Relaxed structures from a DFT study of the etch step (*N)2(*NH)SiF + CHF3(g) → (*N)2SiF2 + *NH(CHF2) (CHF3 breaking the Si-N back bond (to *NH)) on β-Si3N4(0001) with 6.0 NH2 and 6.0 NH per nm²

They can include metastable forms and reference structures, such as a clean host or a free molecule. Learned potentials proposed many of the starting structures, and made any amorphous part.

A slab (CF4H44N68Si45), relaxed in r2SCAN+rVV10 with the first 60 atoms held:
162
Lattice="13.1581 0 0 -6.5791 11.3953 0 0 0 25" pbc="T T F"
H 10.907 0.976 6
H 6.859 1.361 6
H 1.971 1.461 6
H 4.328 4.775 6
H 0.28 5.159 6
H 8.55 5.26 6
H -2.251 8.573 6
H 6.859 8.958 6
H 1.971 9.058 6
H 4.546 1.866 6.36
H -0.657 2.727 6.36
H 9.269 3.005 6.359
H -2.033 5.664 6.36
H 5.922 6.525 6.36
H 2.689 6.803 6.359
H 4.546 9.463 6.36
H -0.657 10.323 6.36
H -3.89 10.602 6.359
N 8.772 0 7.197
Si 10.487 0.212 7.197
Si 7.731 1.379 7.197
Si 1.52 2.207 7.197
N -0.203 2.392 7.197
N 4.609 2.426 7.197
N 8.752 2.779 7.197
N 2.193 3.798 7.197
Si 3.908 4.011 7.197
Si 1.152 5.177 7.197
Si 8.099 6.006 7.197
N -1.97 6.225 7.197
N 6.376 6.191 7.197
N 2.173 6.577 7.197
N -4.386 7.597 7.197
Si -2.672 7.809 7.197
Si 7.731 8.975 7.197
Si 1.52 9.804 7.197
N -0.203 9.989 7.197
N 4.609 10.023 7.197
N -4.406 10.375 7.197
N 4.386 0 8.649
N 10.985 1.02 8.649
N 1.97 1.372 8.649
N 6.783 1.406 8.649
Si 5.059 1.591 8.649
Si -1.152 2.42 8.649
Si 9.251 3.586 8.649
N -2.193 3.799 8.649
N 4.406 4.818 8.649
N 0.203 5.205 8.649
N 8.549 5.171 8.649
Si -1.52 5.389 8.649
Si 5.427 6.218 8.649
Si 2.672 7.384 8.649
N 4.386 7.597 8.649
N -2.173 8.617 8.649
N 1.97 8.969 8.649
N 6.782 9.003 8.649
Si 5.059 9.188 8.649
Si -1.152 10.017 8.649
Si -3.908 11.183 8.649
N 8.774 0.002 10.131
Si 10.495 0.201 10.103
Si 7.739 1.391 10.102
Si 1.508 2.215 10.086
N -0.217 2.391 10.098
N 4.615 2.413 10.096
N 8.763 2.792 10.096
N 2.193 3.804 10.123
Si 3.915 4.001 10.101
Si 1.159 5.193 10.101
Si 8.087 6.006 10.102
N -1.961 6.21 10.095
N 6.361 6.188 10.094
N 2.181 6.593 10.096
N -4.387 7.596 10.127
Si -2.666 7.797 10.103
Si 7.736 8.984 10.102
Si 1.505 9.806 10.102
N -0.22 9.991 10.096
N 4.617 10.01 10.095
N -4.403 10.389 10.097
N 1.972 1.388 11.532
N 10.996 1.001 11.56
N 6.791 1.414 11.554
Si 5.072 1.582 11.554
Si -1.156 2.403 11.565
Si 9.251 3.601 11.558
N 4.41 4.803 11.555
N 0.217 5.218 11.555
N 8.542 5.176 11.553
Si -1.504 5.389 11.56
Si 5.419 6.207 11.557
Si 2.667 7.404 11.557
N -2.175 8.603 11.554
N 1.952 8.976 11.555
N 6.791 9.007 11.553
Si 5.074 9.184 11.558
Si -1.168 10.004 11.558
Si -3.92 11.193 11.561
N -2.184 3.795 11.662
N 4.386 7.596 11.652
N -2.2 11.393 11.657
N 4.56 2.459 12.933
N 8.746 2.726 12.935
N 6.426 6.203 12.937
N -2.009 6.262 12.938
N 2.167 6.536 12.943
N -0.161 10.008 12.938
N 4.558 10.05 12.944
N -4.459 10.348 12.944
Si 10.47 0.229 13.024
Si 7.72 1.362 13.017
Si 1.555 2.244 12.955
N -0.138 2.399 12.959
Si 3.903 4.035 13.022
Si 1.141 5.176 13.02
Si 8.124 6.007 13.017
Si -2.682 7.834 13.025
Si 7.713 8.955 13.022
Si 1.532 9.803 13.02
N 2.196 3.813 13.16
N -4.386 7.601 13.173
N 2.187 11.392 13.178
H 9.498 2.675 13.623
H -0.448 3.123 13.612
H -2.421 5.632 13.626
H 2.919 6.496 13.63
H 6.097 6.89 13.616
H 4.111 9.416 13.607
H -0.519 10.655 13.637
H 4.306 1.834 13.689
H -3.789 10.418 13.705
F 2.072 1.421 14.238
N 10.888 1.156 14.416
N 6.728 1.305 14.435
N 4.33 4.923 14.435
N 0.145 5.065 14.422
N 8.693 5.182 14.424
N -2.249 8.727 14.435
N 6.703 8.828 14.413
N 2.102 8.981 14.428
H 11.84 1.468 14.526
H 5.957 9.492 14.549
H 6.151 2.11 14.629
H 8.385 4.232 14.57
H 5.303 5.146 14.58
H -0.527 5.797 14.598
H 1.787 8.035 14.587
H -1.271 8.9 14.613
H 0.469 0.029 15.093
H 10.497 0.839 15.292
H 7.229 1.021 15.266
H 3.882 4.614 15.286
H 0.61 4.764 15.266
H 8.653 5.721 15.277
H -2.741 8.468 15.277
H 7.162 8.592 15.281
H 2.081 9.527 15.278
C 0.448 0.141 16.175
F 0.282 1.424 16.531
F 6.013 10.833 16.72
F -4.991 11.093 16.721

A slab (CF4H44N68Si45), relaxed in r2SCAN+rVV10 with the first 60 atoms held:
162
Lattice="13.1581 0 0 -6.5791 11.3953 0 0 0 25" pbc="T T F"
H 10.907 0.976 6
H 6.859 1.361 6
H 1.971 1.461 6
H 4.328 4.775 6
H 0.28 5.159 6
H 8.55 5.26 6
H -2.251 8.573 6
H 6.859 8.958 6
H 1.971 9.058 6
H 4.546 1.866 6.36
H -0.657 2.727 6.36
H 9.269 3.005 6.359
H -2.033 5.664 6.36
H 5.922 6.525 6.36
H 2.689 6.803 6.359
H 4.546 9.463 6.36
H -0.657 10.323 6.36
H -3.89 10.602 6.359
N 8.772 0 7.197
Si 10.487 0.212 7.197
Si 7.731 1.379 7.197
Si 1.52 2.207 7.197
N -0.203 2.392 7.197
N 4.609 2.426 7.197
N 8.752 2.779 7.197
N 2.193 3.798 7.197
Si 3.908 4.011 7.197
Si 1.152 5.177 7.197
Si 8.099 6.006 7.197
N -1.97 6.225 7.197
N 6.376 6.191 7.197
N 2.173 6.577 7.197
N -4.386 7.597 7.197
Si -2.672 7.809 7.197
Si 7.731 8.975 7.197
Si 1.52 9.804 7.197
N -0.203 9.989 7.197
N 4.609 10.023 7.197
N -4.406 10.375 7.197
N 4.386 0 8.649
N 10.985 1.02 8.649
N 1.97 1.372 8.649
N 6.783 1.406 8.649
Si 5.059 1.591 8.649
Si -1.152 2.42 8.649
Si 9.251 3.586 8.649
N -2.193 3.799 8.649
N 4.406 4.818 8.649
N 0.203 5.205 8.649
N 8.549 5.171 8.649
Si -1.52 5.389 8.649
Si 5.427 6.218 8.649
Si 2.672 7.384 8.649
N 4.386 7.597 8.649
N -2.173 8.617 8.649
N 1.97 8.969 8.649
N 6.782 9.003 8.649
Si 5.059 9.188 8.649
Si -1.152 10.017 8.649
Si -3.908 11.183 8.649
N 8.773 0.001 10.131
Si 10.494 0.2 10.103
Si 7.739 1.391 10.102
Si 1.507 2.216 10.087
N -0.219 2.391 10.098
N 4.617 2.414 10.096
N 8.762 2.793 10.096
N 2.192 3.804 10.124
Si 3.914 4.001 10.102
Si 1.158 5.193 10.102
Si 8.085 6.005 10.103
N -1.961 6.211 10.095
N 6.359 6.187 10.096
N 2.18 6.593 10.096
N -4.386 7.595 10.128
Si -2.666 7.797 10.102
Si 7.737 8.983 10.102
Si 1.506 9.805 10.102
N -0.22 9.99 10.095
N 4.617 10.01 10.095
N -4.401 10.388 10.094
N 1.971 1.387 11.533
N 10.99 1 11.56
N 6.795 1.418 11.556
Si 5.075 1.584 11.553
Si -1.161 2.402 11.564
Si 9.25 3.603 11.559
N 4.408 4.8 11.559
N 0.216 5.217 11.556
N 8.535 5.176 11.557
Si -1.505 5.388 11.56
Si 5.417 6.205 11.559
Si 2.667 7.403 11.557
N 4.386 7.595 11.649
N -2.173 8.603 11.555
N 1.952 8.975 11.556
N 6.794 9.007 11.553
Si 5.076 9.182 11.556
Si -1.165 10.004 11.557
Si -3.914 11.195 11.555
N 4.384 0 11.652
N -2.187 3.796 11.659
N 4.559 2.457 12.934
N 8.752 2.726 12.939
N 6.42 6.21 12.942
N -2.018 6.261 12.936
N 2.169 6.529 12.939
N -0.158 10.012 12.937
N 4.564 10.049 12.937
N -4.437 10.342 12.931
Si 10.476 0.224 13.025
Si 7.725 1.363 13.018
Si 1.541 2.236 12.956
N -0.147 2.395 12.954
Si 3.896 4.031 13.025
Si 1.138 5.171 13.023
Si 8.118 6.011 13.021
Si -2.687 7.834 13.023
Si 7.717 8.968 13.023
Si 1.537 9.804 13.022
N 8.77 -0.001 13.184
N 2.19 3.803 13.165
N 8.767 7.603 13.18
H 9.508 2.679 13.622
H -0.475 3.085 13.631
H -2.424 5.629 13.625
H 2.917 6.494 13.631
H 6.082 6.89 13.623
H 4.167 9.415 13.629
H -0.516 10.661 13.635
H 4.308 1.829 13.687
H -3.78 10.422 13.7
F 2.037 1.404 14.248
N 10.909 1.128 14.43
N 6.729 1.312 14.436
N 4.32 4.914 14.442
N 0.143 5.078 14.424
N 8.685 5.182 14.427
N -2.241 8.721 14.438
N 6.718 8.884 14.431
N 2.094 8.976 14.431
H 11.885 1.327 14.593
H 6.158 2.126 14.619
H 8.379 4.23 14.567
H 5.292 5.137 14.598
H -0.525 5.814 14.592
H 1.775 8.03 14.583
H -1.256 8.885 14.588
H 6.083 9.654 14.588
H 10.449 0.839 15.281
H 7.235 1.043 15.269
H 3.853 4.619 15.287
H 0.605 4.779 15.271
H 8.634 5.717 15.282
H -2.69 8.397 15.283
H 7.223 8.654 15.276
H 2.063 9.519 15.283
F 0.126 2.326 16.433
H 1.882 1.364 16.491
F 2.019 3.356 16.688
C 1.362 2.207 16.938
F 1.257 2.076 18.267

A slab (CF4H44N68Si45), relaxed in r2SCAN+rVV10 with the first 60 atoms held:
162
Lattice="13.1581 0 0 -6.5791 11.3953 0 0 0 25" pbc="T T F"
H 10.907 0.976 6
H 6.859 1.361 6
H 1.971 1.461 6
H 4.328 4.775 6
H 0.28 5.159 6
H 8.55 5.26 6
H -2.251 8.573 6
H 6.859 8.958 6
H 1.971 9.058 6
H 4.546 1.866 6.36
H -0.657 2.727 6.36
H 9.269 3.005 6.359
H -2.033 5.664 6.36
H 5.922 6.525 6.36
H 2.689 6.803 6.359
H 4.546 9.463 6.36
H -0.657 10.323 6.36
H -3.89 10.602 6.359
N 8.772 0 7.197
Si 10.487 0.212 7.197
Si 7.731 1.379 7.197
Si 1.52 2.207 7.197
N -0.203 2.392 7.197
N 4.609 2.426 7.197
N 8.752 2.779 7.197
N 2.193 3.798 7.197
Si 3.908 4.011 7.197
Si 1.152 5.177 7.197
Si 8.099 6.006 7.197
N -1.97 6.225 7.197
N 6.376 6.191 7.197
N 2.173 6.577 7.197
N -4.386 7.597 7.197
Si -2.672 7.809 7.197
Si 7.731 8.975 7.197
Si 1.52 9.804 7.197
N -0.203 9.989 7.197
N 4.609 10.023 7.197
N -4.406 10.375 7.197
N 4.386 0 8.649
N 10.985 1.02 8.649
N 1.97 1.372 8.649
N 6.783 1.406 8.649
Si 5.059 1.591 8.649
Si -1.152 2.42 8.649
Si 9.251 3.586 8.649
N -2.193 3.799 8.649
N 4.406 4.818 8.649
N 0.203 5.205 8.649
N 8.549 5.171 8.649
Si -1.52 5.389 8.649
Si 5.427 6.218 8.649
Si 2.672 7.384 8.649
N 4.386 7.597 8.649
N -2.173 8.617 8.649
N 1.97 8.969 8.649
N 6.782 9.003 8.649
Si 5.059 9.188 8.649
Si -1.152 10.017 8.649
Si -3.908 11.183 8.649
N 8.774 0.002 10.131
Si 10.495 0.201 10.103
Si 7.739 1.391 10.102
Si 1.509 2.216 10.086
N -0.217 2.392 10.098
N 4.615 2.413 10.096
N 8.763 2.792 10.096
N 2.193 3.804 10.123
Si 3.914 4.001 10.101
Si 1.159 5.193 10.101
Si 8.087 6.005 10.102
N -1.961 6.211 10.095
N 6.361 6.188 10.094
N 2.181 6.593 10.096
N -4.387 7.596 10.127
Si -2.666 7.797 10.103
Si 7.736 8.984 10.102
Si 1.505 9.806 10.102
N -0.22 9.991 10.096
N 4.617 10.01 10.095
N -4.403 10.389 10.097
N 1.972 1.388 11.531
N 10.996 1.001 11.561
N 6.791 1.414 11.554
Si 5.072 1.582 11.555
Si -1.156 2.403 11.565
Si 9.251 3.601 11.559
N 4.409 4.803 11.555
N 0.217 5.217 11.555
N 8.542 5.176 11.553
Si -1.504 5.389 11.56
Si 5.42 6.207 11.557
Si 2.667 7.404 11.557
N -2.175 8.603 11.554
N 1.953 8.976 11.555
N 6.791 9.007 11.553
Si 5.074 9.185 11.558
Si -1.168 10.003 11.558
Si -3.92 11.193 11.561
N -2.184 3.795 11.663
N 4.386 7.596 11.652
N -2.2 11.393 11.658
N 4.56 2.459 12.933
N 8.745 2.727 12.935
N 6.426 6.202 12.937
N -2.009 6.262 12.938
N 2.167 6.537 12.943
N -0.161 10.007 12.938
N 4.56 10.05 12.944
N -4.46 10.348 12.944
Si 10.47 0.23 13.024
Si 7.72 1.362 13.017
Si 1.556 2.244 12.954
N -0.138 2.398 12.96
Si 3.903 4.035 13.022
Si 1.141 5.176 13.02
Si 8.124 6.007 13.018
Si -2.682 7.834 13.025
Si 7.713 8.955 13.022
Si 1.533 9.803 13.02
N 2.196 3.813 13.16
N -4.386 7.601 13.174
N 2.187 11.393 13.178
H 9.496 2.677 13.624
H -0.449 3.121 13.613
H -2.418 5.632 13.627
H 2.918 6.497 13.63
H 6.097 6.888 13.617
H 4.114 9.416 13.608
H -0.519 10.654 13.638
H 4.303 1.834 13.689
H -3.792 10.421 13.707
F 2.074 1.421 14.237
N 10.886 1.154 14.418
N 6.728 1.304 14.435
N 4.329 4.923 14.436
N 0.145 5.066 14.423
N 8.693 5.183 14.425
N -2.249 8.726 14.435
N 6.704 8.827 14.414
N 2.102 8.982 14.429
H 11.838 1.465 14.536
H 6.149 2.109 14.627
H 8.383 4.234 14.575
H 5.303 5.145 14.583
H -0.524 5.8 14.6
H 1.786 8.037 14.589
H -1.271 8.899 14.616
H 5.958 9.491 14.553
H 0.459 0.029 15.094
H 10.485 0.846 15.291
H 7.228 1.022 15.267
H 3.879 4.614 15.286
H 0.612 4.764 15.266
H 8.658 5.724 15.277
H -2.745 8.473 15.277
H 7.163 8.588 15.28
H 2.084 9.529 15.278
C 0.468 0.142 16.176
F 0.3 1.425 16.535
F 6.055 10.825 16.749
F -4.952 11.104 16.69

A slab (CF4H44N68Si45), relaxed in r2SCAN+rVV10 with the first 60 atoms held:
162
Lattice="13.1581 0 0 -6.5791 11.3953 0 0 0 25" pbc="T T F"
H 10.907 0.976 6
H 6.859 1.361 6
H 1.971 1.461 6
H 4.328 4.775 6
H 0.28 5.159 6
H 8.55 5.26 6
H -2.251 8.573 6
H 6.859 8.958 6
H 1.971 9.058 6
H 4.546 1.866 6.36
H -0.657 2.727 6.36
H 9.269 3.005 6.359
H -2.033 5.664 6.36
H 5.922 6.525 6.36
H 2.689 6.803 6.359
H 4.546 9.463 6.36
H -0.657 10.323 6.36
H -3.89 10.602 6.359
N 8.772 0 7.197
Si 10.487 0.212 7.197
Si 7.731 1.379 7.197
Si 1.52 2.207 7.197
N -0.203 2.392 7.197
N 4.609 2.426 7.197
N 8.752 2.779 7.197
N 2.193 3.798 7.197
Si 3.908 4.011 7.197
Si 1.152 5.177 7.197
Si 8.099 6.006 7.197
N -1.97 6.225 7.197
N 6.376 6.191 7.197
N 2.173 6.577 7.197
N -4.386 7.597 7.197
Si -2.672 7.809 7.197
Si 7.731 8.975 7.197
Si 1.52 9.804 7.197
N -0.203 9.989 7.197
N 4.609 10.023 7.197
N -4.406 10.375 7.197
N 4.386 0 8.649
N 10.985 1.02 8.649
N 1.97 1.372 8.649
N 6.783 1.406 8.649
Si 5.059 1.591 8.649
Si -1.152 2.42 8.649
Si 9.251 3.586 8.649
N -2.193 3.799 8.649
N 4.406 4.818 8.649
N 0.203 5.205 8.649
N 8.549 5.171 8.649
Si -1.52 5.389 8.649
Si 5.427 6.218 8.649
Si 2.672 7.384 8.649
N 4.386 7.597 8.649
N -2.173 8.617 8.649
N 1.97 8.969 8.649
N 6.782 9.003 8.649
Si 5.059 9.188 8.649
Si -1.152 10.017 8.649
Si -3.908 11.183 8.649
N 8.773 0.001 10.131
Si 10.494 0.2 10.103
Si 7.74 1.391 10.102
Si 1.507 2.216 10.086
N -0.218 2.391 10.098
N 4.617 2.414 10.096
N 8.762 2.793 10.096
N 2.192 3.804 10.124
Si 3.914 4.001 10.102
Si 1.158 5.193 10.102
Si 8.085 6.005 10.103
N -1.961 6.211 10.096
N 6.36 6.186 10.095
N 2.18 6.593 10.096
N -4.386 7.595 10.128
Si -2.666 7.797 10.103
Si 7.737 8.983 10.102
Si 1.506 9.805 10.102
N -0.22 9.99 10.096
N 4.617 10.01 10.094
N -4.401 10.388 10.094
N 1.972 1.387 11.531
N 10.99 1.001 11.56
N 6.795 1.417 11.556
Si 5.075 1.584 11.553
Si -1.161 2.402 11.564
Si 9.25 3.603 11.559
N 4.408 4.8 11.558
N 0.216 5.218 11.557
N 8.536 5.176 11.557
Si -1.504 5.39 11.561
Si 5.417 6.205 11.558
Si 2.667 7.402 11.558
N 4.385 7.595 11.649
N -2.174 8.603 11.555
N 1.952 8.975 11.556
N 6.793 9.006 11.553
Si 5.076 9.182 11.556
Si -1.166 10.004 11.558
Si -3.914 11.195 11.554
N 4.384 0 11.653
N -2.186 3.797 11.66
N 4.561 2.457 12.933
N 8.752 2.726 12.939
N 6.42 6.209 12.941
N -2.016 6.263 12.938
N 2.168 6.529 12.94
N -0.158 10.012 12.937
N 4.564 10.049 12.936
N -4.44 10.343 12.931
Si 10.477 0.224 13.025
Si 7.725 1.363 13.018
Si 1.543 2.236 12.955
N -0.145 2.395 12.953
Si 3.898 4.031 13.025
Si 1.139 5.17 13.024
Si 8.118 6.011 13.02
Si -2.688 7.836 13.024
Si 7.715 8.968 13.023
Si 1.537 9.804 13.022
N 8.77 -0.001 13.184
N 2.191 3.803 13.165
N 8.766 7.604 13.18
H 9.507 2.681 13.622
H -0.474 3.085 13.631
H -2.422 5.632 13.627
H 2.916 6.496 13.632
H 6.081 6.888 13.622
H 4.168 9.415 13.629
H -0.515 10.662 13.635
H 4.313 1.83 13.689
H -3.781 10.422 13.699
F 2.041 1.404 14.245
N 10.913 1.127 14.43
N 6.729 1.313 14.436
N 4.322 4.914 14.441
N 0.147 5.072 14.427
N 8.685 5.182 14.426
N -2.247 8.73 14.435
N 6.716 8.884 14.431
N 2.095 8.977 14.432
H 11.89 1.324 14.585
H 6.161 2.128 14.619
H 8.38 4.23 14.567
H 5.294 5.135 14.596
H -0.523 5.806 14.601
H 1.775 8.032 14.585
H -1.264 8.894 14.597
H 6.081 9.652 14.591
H 10.461 0.834 15.285
H 7.236 1.044 15.269
H 3.857 4.619 15.288
H 0.609 4.766 15.271
H 8.638 5.718 15.282
H -2.717 8.44 15.281
H 7.214 8.639 15.276
H 2.065 9.521 15.282
F 0.106 2.225 16.422
H 1.864 1.264 16.469
F 1.998 3.254 16.688
C 1.343 2.102 16.925
F 1.238 1.956 18.252

A slab (CF4H44N68Si45), relaxed in r2SCAN+rVV10 with the first 60 atoms held:
162
Lattice="13.1581 0 0 -6.5791 11.3953 0 0 0 25" pbc="T T F"
H 10.907 0.976 6
H 6.859 1.361 6
H 1.971 1.461 6
H 4.328 4.775 6
H 0.28 5.159 6
H 8.55 5.26 6
H -2.251 8.573 6
H 6.859 8.958 6
H 1.971 9.058 6
H 4.546 1.866 6.36
H -0.657 2.727 6.36
H 9.269 3.005 6.359
H -2.033 5.664 6.36
H 5.922 6.525 6.36
H 2.689 6.803 6.359
H 4.546 9.463 6.36
H -0.657 10.323 6.36
H -3.89 10.602 6.359
N 8.772 0 7.197
Si 10.487 0.212 7.197
Si 7.731 1.379 7.197
Si 1.52 2.207 7.197
N -0.203 2.392 7.197
N 4.609 2.426 7.197
N 8.752 2.779 7.197
N 2.193 3.798 7.197
Si 3.908 4.011 7.197
Si 1.152 5.177 7.197
Si 8.099 6.006 7.197
N -1.97 6.225 7.197
N 6.376 6.191 7.197
N 2.173 6.577 7.197
N -4.386 7.597 7.197
Si -2.672 7.809 7.197
Si 7.731 8.975 7.197
Si 1.52 9.804 7.197
N -0.203 9.989 7.197
N 4.609 10.023 7.197
N -4.406 10.375 7.197
N 4.386 0 8.649
N 10.985 1.02 8.649
N 1.97 1.372 8.649
N 6.783 1.406 8.649
Si 5.059 1.591 8.649
Si -1.152 2.42 8.649
Si 9.251 3.586 8.649
N -2.193 3.799 8.649
N 4.406 4.818 8.649
N 0.203 5.205 8.649
N 8.549 5.171 8.649
Si -1.52 5.389 8.649
Si 5.427 6.218 8.649
Si 2.672 7.384 8.649
N 4.386 7.597 8.649
N -2.173 8.617 8.649
N 1.97 8.969 8.649
N 6.782 9.003 8.649
Si 5.059 9.188 8.649
Si -1.152 10.017 8.649
Si -3.908 11.183 8.649
Si 10.515 0.207 10.134
Si 7.741 1.364 10.086
Si 1.506 2.2 10.127
N 4.622 2.422 10.084
N 8.737 2.777 10.079
N 2.186 3.792 10.128
Si 3.904 3.999 10.093
Si 1.151 5.177 10.105
Si 8.08 6.006 10.1
N -1.963 6.243 10.07
N 6.356 6.177 10.1
N 2.177 6.574 10.079
N 8.765 7.591 10.108
Si -2.679 7.814 10.089
Si 7.737 8.975 10.093
Si 1.517 9.796 10.104
N -0.208 9.98 10.089
N 4.632 10.015 10.099
N -4.394 10.37 10.079
N 2.218 11.386 10.12
N -0.235 2.368 10.199
N 10.894 3.846 11.441
N 2.098 1.37 11.523
N 6.795 1.369 11.521
Si 5.095 1.582 11.524
Si 9.201 3.607 11.524
N 4.375 4.807 11.549
Si -1.53 5.405 11.506
Si 2.678 7.37 11.535
N -2.205 8.615 11.538
N 1.943 8.932 11.546
N 6.803 9 11.546
Si 5.09 9.158 11.538
Si -1.157 9.983 11.547
Si -3.86 11.146 11.525
N 0.196 5.179 11.56
N 8.512 5.186 11.56
Si 5.418 6.184 11.565
N 4.396 7.577 11.633
N -2.159 11.385 11.636
N 11.003 0.981 11.668
Si -1.279 2.464 11.657
N 4.65 2.507 12.891
N 8.766 2.707 12.91
N -2.032 6.221 12.922
N 2.219 6.438 12.884
N -0.186 9.924 12.944
N 4.567 9.984 12.927
N -4.386 10.313 12.91
Si 7.727 1.356 12.978
Si 3.872 4.018 13.004
Si 1.138 5.113 13.026
Si 8.111 6.009 13.029
N 6.405 6.184 12.977
Si -2.683 7.805 13.004
Si 7.741 8.963 13.002
Si 1.506 9.758 13.01
N 2.123 11.354 13.047
Si 10.403 0.109 13.086
Si 1.924 1.981 13.107
N 8.773 7.592 13.125
N 2.139 3.682 13.173
N -0.869 3.053 13.354
H -1.441 3.888 13.384
F 0.598 1.176 13.524
H 2.963 6.394 13.579
H 6.082 6.906 13.623
H 4.223 9.321 13.613
H 4.651 1.932 13.721
H 8.748 3.328 13.727
H -1.368 6.025 13.685
H -3.733 10.394 13.683
H -0.558 10.54 13.662
F 2.816 1.339 14.282
N 6.783 1.334 14.431
N 4.244 4.893 14.44
N 8.54 5.099 14.446
N -2.224 8.626 14.447
N 6.751 8.868 14.418
N 0.264 5.546 14.46
N 2.023 9.012 14.463
H 5.207 5.15 14.597
H 2.107 8.019 14.586
H -1.244 8.79 14.623
H 6.116 9.638 14.568
C -0.791 2.65 14.69
N 10.649 0.39 14.768
H 6.375 2.201 14.751
H 9.459 5.273 14.829
H 0.481 6.481 14.773
H -0.872 1.609 14.881
H 2.549 9.559 15.128
H 11.512 0.118 15.209
H 7.244 0.865 15.199
H 10.225 1.172 15.244
H 0.195 4.91 15.237
H 7.852 5.089 15.185
H 3.779 4.575 15.278
H -2.7 8.305 15.278
H 7.278 8.671 15.259
F 0.39 3.031 15.362
F -1.778 3.312 15.406

A slab (CF4H44N68Si45), relaxed in r2SCAN+rVV10 with the first 60 atoms held:
162
Lattice="13.1581 0 0 -6.5791 11.3953 0 0 0 25" pbc="T T F"
H 10.907 0.976 6
H 6.859 1.361 6
H 1.971 1.461 6
H 4.328 4.775 6
H 0.28 5.159 6
H 8.55 5.26 6
H -2.251 8.573 6
H 6.859 8.958 6
H 1.971 9.058 6
H 4.546 1.866 6.36
H -0.657 2.727 6.36
H 9.269 3.005 6.359
H -2.033 5.664 6.36
H 5.922 6.525 6.36
H 2.689 6.803 6.359
H 4.546 9.463 6.36
H -0.657 10.323 6.36
H -3.89 10.602 6.359
N 8.772 0 7.197
Si 10.487 0.212 7.197
Si 7.731 1.379 7.197
Si 1.52 2.207 7.197
N -0.203 2.392 7.197
N 4.609 2.426 7.197
N 8.752 2.779 7.197
N 2.193 3.798 7.197
Si 3.908 4.011 7.197
Si 1.152 5.177 7.197
Si 8.099 6.006 7.197
N -1.97 6.225 7.197
N 6.376 6.191 7.197
N 2.173 6.577 7.197
N -4.386 7.597 7.197
Si -2.672 7.809 7.197
Si 7.731 8.975 7.197
Si 1.52 9.804 7.197
N -0.203 9.989 7.197
N 4.609 10.023 7.197
N -4.406 10.375 7.197
N 4.386 0 8.649
N 10.985 1.02 8.649
N 1.97 1.372 8.649
N 6.783 1.406 8.649
Si 5.059 1.591 8.649
Si -1.152 2.42 8.649
Si 9.251 3.586 8.649
N -2.193 3.799 8.649
N 4.406 4.818 8.649
N 0.203 5.205 8.649
N 8.549 5.171 8.649
Si -1.52 5.389 8.649
Si 5.427 6.218 8.649
Si 2.672 7.384 8.649
N 4.386 7.597 8.649
N -2.173 8.617 8.649
N 1.97 8.969 8.649
N 6.782 9.003 8.649
Si 5.059 9.188 8.649
Si -1.152 10.017 8.649
Si -3.908 11.183 8.649
Si 10.515 0.207 10.13
Si 7.741 1.365 10.085
Si 1.508 2.201 10.125
N 4.624 2.424 10.083
N 8.739 2.776 10.08
N 2.187 3.793 10.125
Si 3.905 4 10.093
Si 1.151 5.175 10.104
Si 8.079 6.005 10.101
N -1.965 6.242 10.071
N 6.356 6.179 10.1
N 2.178 6.571 10.076
N 8.763 7.591 10.112
Si -2.681 7.813 10.089
Si 7.733 8.976 10.097
Si 1.516 9.795 10.101
N -0.209 9.979 10.091
N 4.63 10.015 10.1
N -4.393 10.368 10.078
N 2.217 11.385 10.122
N -0.233 2.368 10.2
N 2.109 1.373 11.516
N 6.794 1.369 11.52
Si 5.093 1.583 11.522
Si 9.206 3.604 11.527
N 10.899 3.845 11.453
N 4.378 4.808 11.548
Si -1.531 5.406 11.509
Si 2.68 7.362 11.531
N -2.205 8.614 11.539
N 1.936 8.922 11.542
Si 5.081 9.165 11.549
Si -1.16 9.982 11.548
Si -3.859 11.146 11.522
N 0.196 5.181 11.559
N 8.509 5.181 11.563
Si 5.417 6.188 11.566
N 4.394 7.58 11.632
N 6.797 9.008 11.55
N -2.157 11.386 11.634
N 10.998 0.991 11.657
Si -1.267 2.466 11.668
N 4.656 2.507 12.891
N 8.774 2.697 12.912
N -2.037 6.225 12.921
N 2.22 6.433 12.881
N 4.533 9.99 12.931
N -4.379 10.311 12.904
Si 7.723 1.354 12.975
Si 3.873 4.017 13.002
Si 1.139 5.106 13.023
Si 8.107 6.009 13.03
N 6.401 6.189 12.979
Si -2.692 7.807 13.005
Si 7.736 8.971 13.007
Si 1.499 9.752 12.99
N -0.196 9.93 12.955
N 2.109 11.342 13.048
Si 10.396 0.131 13.061
Si 1.917 1.978 13.1
N 8.764 7.594 13.129
N 2.142 3.679 13.16
N -0.849 3.038 13.364
H -1.424 3.871 13.407
F 0.597 1.158 13.494
H 2.963 6.394 13.577
H 6.078 6.913 13.623
H 4.153 9.331 13.609
H -0.545 10.597 13.64
H 4.618 1.922 13.714
H 8.738 3.326 13.723
H -1.386 6.017 13.691
H -3.735 10.402 13.683
F 2.812 1.339 14.274
N 6.778 1.338 14.43
N 4.239 4.888 14.439
N 8.535 5.091 14.443
N -2.236 8.629 14.448
N 6.744 8.907 14.421
N 2.106 8.951 14.402
N 0.261 5.537 14.456
H 1.943 7.959 14.489
H 5.197 5.156 14.604
H -1.26 8.826 14.607
H 6.146 9.71 14.561
N 10.747 0.58 14.694
H 6.332 2.201 14.708
C -0.718 2.643 14.711
H 9.458 5.259 14.822
H 0.453 6.48 14.761
H -0.838 1.603 14.926
H 10.189 1.324 15.092
H 7.28 0.948 15.217
H 0.196 4.908 15.238
H 7.852 5.095 15.186
F 0.493 3.027 15.324
H 3.764 4.58 15.275
H -2.699 8.305 15.285
H 7.274 8.715 15.261
H 1.954 9.429 15.278
H 4.093 11.157 15.285
F -1.668 3.35 15.443
